Relaxed structures: R-3c Al2O3(01-12) on R-3c Ga2O3(10-11)

2 cells of Al2O3(01-12) on 2 of Ga2O3(10-11), with [01-1-1] along [1-210]; the film is strained by −1.0% and −2.5% in the plane and +1.6% along its normal. The learned potential PET-MAD placed the film on the substrate, for up to three pairs of terminations. DFT then relaxed up to 6 Å on each side of the interface, with the rest of the substrate held and the rest of the film rigid, and the same atoms of each slab alone.

The interface (40 Al, 36 Ga and 114 O atoms), relaxed in r2SCAN+rVV10:
190
Lattice="4.9855 0 0 0 9.3991 0 0 0 50.4" pbc="T T F"
O 1.039 4.528 7.222
O 3.531 9.228 7.222
Ga 2.547 3.928 7.965
Ga 0.054 8.627 7.965
O 3.785 2.564 8.073
O 1.293 7.264 8.073
Ga 2.792 0.969 8.429
Ga 0.299 5.668 8.429
O 0.962 0.725 8.713
O 3.454 5.424 8.713
O 1.707 3.15 9.528
O 4.2 7.849 9.528
Ga 0.027 2.318 9.627
Ga 2.52 7.018 9.627
O 3.581 0.952 10.192
O 1.088 5.652 10.192
Ga 2.489 4.293 10.776
Ga 4.981 8.993 10.776
O 4.247 3.575 10.967
O 1.755 8.275 10.967
O 0.776 1.322 11.434
O 3.269 6.022 11.434
Ga 2.5 0.604 11.79
Ga 0.008 5.304 11.79
O 1.485 3.942 12.311
O 3.978 8.642 12.311
Ga 0 2.582 12.684
Ga 2.493 7.282 12.684
O 3.249 1.837 13.06
O 0.756 6.537 13.06
O 4.229 4.328 13.499
O 1.736 9.028 13.499
Ga 2.493 3.583 13.874
Ga 0 8.283 13.874
O 0.98 2.238 14.307
O 3.473 6.938 14.307
Ga 2.493 0.894 14.74
Ga 0 5.593 14.74
O 4.229 0.149 15.115
O 1.736 4.848 15.115
O 3.249 2.64 15.554
O 0.756 7.339 15.554
Ga 0 1.895 15.929
Ga 2.493 6.594 15.929
O 1.513 0.55 16.362
O 4.005 5.249 16.362
Ga 2.493 3.905 16.795
Ga 0 8.604 16.795
O 0.756 3.159 17.17
O 3.249 7.859 17.17
O 4.229 0.951 17.609
O 1.736 5.65 17.609
Ga 2.493 0.206 17.984
Ga 0 4.905 17.984
O 3.473 3.561 18.417
O 0.98 8.26 18.417
Ga 0 2.216 18.85
Ga 2.493 6.915 18.85
O 1.736 1.471 19.225
O 4.229 6.17 19.225
O 0.756 3.962 19.664
O 3.249 8.661 19.664
Ga 2.512 3.232 20.04
Ga 4.972 7.896 20.014
O 3.983 1.892 20.45
O 1.502 6.536 20.455
Ga 2.465 0.516 20.882
Ga 0.022 5.201 20.978
O 0.726 9.189 21.214
O 3.305 4.441 21.375
O 1.669 2.247 21.654
O 4.246 6.884 21.722
Ga 4.939 1.506 22.073
Ga 2.462 6.361 22.073
O 3.498 0.186 22.46
O 1.24 4.976 22.747
Ga 2.455 3.33 22.943
Ga 0.043 8.258 22.927
O 1.725 7.61 23.201
O 4.141 2.687 23.342
O 0.842 0.561 23.849
Ga 2.578 9.126 24.104
O 3.942 7.739 24.3
O 1.503 3.076 24.531
Ga 0.93 4.801 24.711
Ga 4.856 1.909 24.911
O 4.228 4.916 25.423
O 3.541 0.658 25.466
O 1.769 6.152 25.561
Ga 3.567 6.631 25.645
O 4.896 2.656 26.704
O 4.665 7.46 26.929
O 2.251 8.271 26.938
O 2.326 3.559 27.023
Al 3.862 9.143 27.078
Al 3.989 4.223 27.159
Al 1.38 6.716 27.253
Al 1.51 2.069 27.425
O 0.392 0.552 27.895
O 0.385 5.226 27.928
O 2.902 5.784 27.933
O 2.886 1.07 28.02
Al 1.845 4.353 28.678
Al 4.252 6.697 28.749
Al 1.809 8.981 28.701
Al 4.284 1.92 28.804
O 1.027 2.692 29.106
O 3.595 3.576 29.098
O 1.016 7.374 29.081
O 3.518 8.301 29.138
O 1.859 0.329 30.435
O 1.888 5.029 30.415
O 4.369 5.934 30.444
O 4.371 1.221 30.467
Al 1.128 1.955 30.819
Al 3.625 4.301 30.789
Al 1.118 6.654 30.79
Al 3.602 8.987 30.808
O 2.535 2.866 31.531
O 0.042 3.389 31.54
O 2.52 7.559 31.545
O 0.034 8.088 31.542
Al 3.937 1.953 32.268
Al 1.445 4.297 32.27
Al 3.937 6.653 32.268
Al 1.445 8.997 32.27
O 3.188 0.319 32.618
O 0.694 1.232 32.617
O 3.188 5.018 32.618
O 0.694 5.931 32.617
O 4.02 2.67 33.978
O 1.526 3.58 33.978
O 4.02 7.369 33.978
O 1.526 8.28 33.978
Al 0.774 1.947 34.327
Al 3.268 4.303 34.328
Al 0.774 6.646 34.327
Al 3.268 9.002 34.328
O 4.676 0.511 35.061
O 2.185 1.04 35.06
O 4.676 5.211 35.061
O 2.185 5.739 35.06
Al 3.594 1.948 35.796
Al 1.101 4.303 35.794
Al 3.594 6.647 35.796
Al 1.101 9.003 35.794
O 0.351 2.668 36.145
O 2.844 3.582 36.143
O 0.351 7.368 36.145
O 2.844 8.281 36.143
O 1.184 0.32 37.504
O 3.675 1.231 37.504
O 1.184 5.019 37.504
O 3.675 5.93 37.504
Al 0.432 1.953 37.854
Al 2.923 4.297 37.853
Al 0.432 6.653 37.854
Al 2.923 8.996 37.853
O 1.84 2.861 38.587
O 4.335 3.389 38.586
O 1.84 7.561 38.587
O 4.335 8.089 38.586
Al 3.25 1.952 39.319
Al 0.757 4.299 39.319
Al 3.25 6.651 39.319
Al 0.757 8.998 39.319
O 2.495 0.325 39.694
O 0.004 1.226 39.694
O 2.495 5.024 39.694
O 0.004 5.926 39.694
O 3.301 2.672 40.993
O 0.807 3.579 40.993
O 3.301 7.372 40.993
O 0.807 8.279 40.993
Al 0.079 1.934 41.426
Al 2.572 4.318 41.427
Al 0.079 6.633 41.426
Al 2.572 9.018 41.427
O 3.976 0.517 42.214
O 1.484 1.035 42.213
O 3.976 5.216 42.214
O 1.484 5.735 42.213
Al 2.915 2.079 42.751
Al 0.421 4.173 42.751
Al 2.915 6.779 42.751
Al 0.421 8.873 42.751
O 4.551 2.692 43.162
O 2.058 3.56 43.163
O 4.551 7.391 43.162
O 2.058 8.259 43.163

The strained slab of R-3c Al2O3(01-12) alone (40 Al and 60 O atoms), relaxed in r2SCAN+rVV10:
100
Lattice="4.9855 0 0 0 9.3991 0 0 0 30.24" pbc="T T F"
O 4.814 2.682 7.024
O 2.321 3.55 7.024
O 4.814 7.381 7.024
O 2.321 8.25 7.024
Al 1.468 2.067 7.43
Al 3.96 4.165 7.43
Al 1.468 6.766 7.43
Al 3.96 8.865 7.43
O 0.406 0.507 7.975
O 2.899 1.026 7.975
O 0.406 5.206 7.975
O 2.899 5.725 7.975
Al 4.306 1.926 8.755
Al 1.813 4.306 8.756
Al 4.306 6.626 8.756
Al 1.813 9.005 8.756
O 1.085 2.661 9.19
O 3.578 3.571 9.19
O 1.085 7.36 9.19
O 3.578 8.271 9.19
O 1.887 0.315 10.485
O 4.379 1.218 10.485
O 1.887 5.014 10.485
O 4.379 5.917 10.485
Al 1.133 1.942 10.867
Al 3.626 4.29 10.868
Al 1.133 6.641 10.867
Al 3.626 8.99 10.868
O 2.54 2.853 11.602
O 0.047 3.379 11.602
O 2.54 7.553 11.602
O 0.047 8.079 11.602
Al 3.947 1.944 12.322
Al 1.455 4.288 12.324
Al 3.947 6.644 12.322
Al 1.455 8.988 12.324
O 3.198 0.309 12.672
O 0.704 1.223 12.671
O 3.198 5.009 12.672
O 0.704 5.922 12.671
O 4.03 2.66 14.032
O 1.536 3.571 14.032
O 4.03 7.36 14.032
O 1.536 8.271 14.032
Al 0.784 1.938 14.381
Al 3.278 4.294 14.382
Al 0.784 6.637 14.381
Al 3.278 8.993 14.382
O 4.686 0.502 15.114
O 2.195 1.03 15.114
O 4.686 5.202 15.114
O 2.195 5.73 15.114
Al 3.604 1.938 15.85
Al 1.111 4.294 15.848
Al 3.604 6.638 15.85
Al 1.111 8.993 15.848
O 0.361 2.659 16.198
O 2.853 3.572 16.197
O 0.361 7.359 16.198
O 2.853 8.272 16.197
O 1.194 0.311 17.558
O 3.685 1.222 17.558
O 1.194 5.01 17.558
O 3.685 5.921 17.558
Al 0.442 1.944 17.908
Al 2.933 4.288 17.907
Al 0.442 6.643 17.908
Al 2.933 8.987 17.907
O 1.85 2.852 18.641
O 4.345 3.38 18.64
O 1.85 7.551 18.641
O 4.345 8.08 18.64
Al 3.26 1.943 19.372
Al 0.767 4.29 19.373
Al 3.26 6.642 19.372
Al 0.767 8.989 19.373
O 2.505 0.316 19.748
O 0.014 1.217 19.747
O 2.505 5.015 19.748
O 0.014 5.916 19.747
O 3.311 2.663 21.046
O 0.817 3.57 21.046
O 3.311 7.363 21.046
O 0.817 8.27 21.046
Al 0.089 1.925 21.479
Al 2.582 4.309 21.48
Al 0.089 6.624 21.479
Al 2.582 9.009 21.48
O 3.986 0.508 22.267
O 1.494 1.026 22.266
O 3.986 5.207 22.267
O 1.494 5.726 22.266
Al 2.925 2.07 22.804
Al 0.431 4.164 22.804
Al 2.925 6.77 22.804
Al 0.431 8.863 22.804
O 4.561 2.683 23.216
O 2.068 3.551 23.216
O 4.561 7.382 23.216
O 2.068 8.25 23.216
